Relaxed crystal structures

TiCr2Ir3 (P63/mmc), relaxed in r2SCAN:
{"group": "P6_3/mmc", "cell": {"a": 4.305, "c": 10.544}, "sites": [["Ti", "2a", 0, 0, 0], ["Cr", "4f", "1/3", "2/3", 0.132], ["Ir", "2b", 0, 0, 0.25], ["Ir", "4f", "1/3", "2/3", 0.6179]]}

TiCr2Ir3 (Cmmm), relaxed in r2SCAN:
{"group": "Cmmm", "cell": {"a": 11.885, "b": 3.945, "c": 3.594}, "sites": [["Ti", "2a", 0, 0, 0], ["Cr", "4g", 0.3277, 0, 0], ["Ir", "2c", 0.5, 0, 0.5], ["Ir", "4h", 0.1676, 0, 0.5]]}

TiCr2Ir3 (P4/mmm), relaxed in r2SCAN:
{"group": "P4/mmm", "cell": {"a": 2.815, "c": 10.727}, "sites": [["Ti", "1a", 0, 0, 0], ["Cr", "2g", 0, 0, 0.3343], ["Ir", "2h", 0.5, 0.5, 0.1647], ["Ir", "1d", 0.5, 0.5, 0.5]]}

TiCr2Ir3 (Cmcm), relaxed in r2SCAN:
{"group": "Cmcm", "cell": {"a": 3.962, "b": 11.874, "c": 7.172}, "sites": [["Ti", "4c", 0, 0.1672, 0.25], ["Cr", "4c", 0, 0.489, 0.25], ["Cr", "4c", 0, 0.8411, 0.25], ["Ir", "4a", 0, 0, 0], ["Ir", "8f", 0, 0.3337, -0.0086]]}

TiCr2Ir3 (P2/c), relaxed in r2SCAN:
{"group": "P2/n", "cell": {"a": 8.391, "b": 4.605, "c": 5.182, "beta": 122.57}, "sites": [["Ti", "2e", 0.25, 0.8087, 0.25], ["Cr", "4g", 0.5868, 0.811, 0.2402], ["Ir", "2f", 0.75, 0.3149, 0.25], ["Ir", "4g", 0.4181, 0.3087, 0.2554]]}

TiCr2Ir3 (P4/mmm), relaxed in r2SCAN:
{"group": "P4/mmm", "cell": {"a": 3.947, "c": 63.256}, "sites": [["Ir", "2f", 0, 0.5, 0], ["Ti", "2g", 0, 0, 0.0297], ["Ir", "2h", 0.5, 0.5, 0.0297], ["Ir", "4i", 0, 0.5, 0.0595], ["Ti", "2g", 0, 0, 0.0892], ["Ir", "2h", 0.5, 0.5, 0.0892], ["Ir", "4i", 0, 0.5, 0.1189], ["Ti", "2g", 0, 0, 0.1487], ["Ir", "2h", 0.5, 0.5, 0.1487], ["Ir", "4i", 0, 0.5, 0.1785], ["Ti", "2g", 0, 0, 0.2081], ["Ir", "2h", 0.5, 0.5, 0.2081], ["Ir", "4i", 0, 0.5, 0.238], ["Ti", "2g", 0, 0, 0.2673], ["Ir", "2h", 0.5, 0.5, 0.2679], ["Ir", "4i", 0, 0.5, 0.2975], ["Ti", "2g", 0, 0, 0.3259], ["Cr", "2h", 0.5, 0.5, 0.3267], ["Ir", "4i", 0, 0.5, 0.3549], ["Cr", "2g", 0, 0, 0.3827], ["Cr", "2h", 0.5, 0.5, 0.3823], ["Cr", "4i", 0, 0.5, 0.4058], ["Cr", "2g", 0, 0, 0.4294], ["Cr", "2h", 0.5, 0.5, 0.4294], ["Cr", "4i", 0, 0.5, 0.453], ["Cr", "2g", 0, 0, 0.4765], ["Cr", "2h", 0.5, 0.5, 0.4765], ["Cr", "2e", 0, 0.5, 0.5]]}

TiCr2Ir3 (P4/mmm), relaxed in r2SCAN:
{"group": "P4/mmm", "cell": {"a": 3.976, "c": 10.722}, "sites": [["Cr", "1a", 0, 0, 0], ["Cr", "1c", 0.5, 0.5, 0], ["Ir", "4i", 0, 0.5, 0.167], ["Ti", "2g", 0, 0, 0.3329], ["Cr", "2h", 0.5, 0.5, 0.3323], ["Ir", "2e", 0, 0.5, 0.5]]}

TiCr2Ir3 (I41/amd), relaxed in r2SCAN:
{"group": "I4_1/amd", "origin": 1, "cell": {"a": 3.77, "c": 23.75}, "sites": [["Ti", "4a", 0, 0, 0], ["Cr", "8e", 0, 0, 0.3365], ["Ir", "4b", 0, 0, 0.5], ["Ir", "8e", 0, 0, 0.1656]]}

TiCr2Ir3 (Pmma), relaxed in r2SCAN:
{"group": "Pmma", "cell": {"a": 5.612, "b": 3.582, "c": 8.399}, "sites": [["Ti", "2e", 0.25, 0, 0.1667], ["Cr", "2e", 0.25, 0, 0.505], ["Cr", "2e", 0.25, 0, 0.825], ["Ir", "2b", 0, 0.5, 0], ["Ir", "4j", 0.0003, 0.5, 0.3359]]}

TiCr2Ir3 (C2/m), relaxed in r2SCAN:
{"group": "C2/m", "cell": {"a": 8.217, "b": 3.96, "c": 5.329, "beta": 103.27}, "sites": [["Ti", "2a", 0, 0, 0], ["Cr", "4i", 0.3228, 0, 0.6491], ["Ir", "2c", 0, 0, 0.5], ["Ir", "4i", 0.3395, 0, 0.1603]]}

TiCr2Ir3 (P2/c), relaxed in r2SCAN:
{"group": "P2/c", "cell": {"a": 8.376, "b": 4.583, "c": 10.406, "beta": 122.46}, "sites": [["Ti", "2a", 0, 0, 0], ["Ti", "2f", 0.5, 0.3651, 0.25], ["Cr", "4g", 0.3349, -0.0134, -0.0072], ["Cr", "4g", 0.1614, 0.3769, 0.2537], ["Ir", "2b", 0.5, 0.5, 0], ["Ir", "4g", 0.1703, 0.4911, 0.0044], ["Ir", "2e", 0, 0.8711, 0.25], ["Ir", "4g", 0.3331, 0.8712, 0.2486]]}

CrIr (Pmma), relaxed in r2SCAN:
{"group": "Pmma", "cell": {"a": 4.289, "b": 2.731, "c": 4.594}, "sites": [["Cr", "2f", 0.25, 0.5, 0.8258], ["Ir", "2e", 0.25, 0, 0.3166]]}

TiCr2Ir3 (P42/mcm), relaxed in r2SCAN:
{"group": "P4_2/mcm", "cell": {"a": 8.396, "c": 7.177}, "sites": [["Ti", "2a", 0, 0, 0], ["Ti", "4i", 0.3347, 0.3347, 0], ["Cr", "8n", 0.3386, -0.0102, 0], ["Cr", "4j", 0.3248, 0.3248, 0.5], ["Ir", "2d", 0.5, 0.5, 0.25], ["Ir", "8m", 0.1664, 0.5, 0.25], ["Ir", "8o", 0.1677, 0.1677, 0.2419]]}
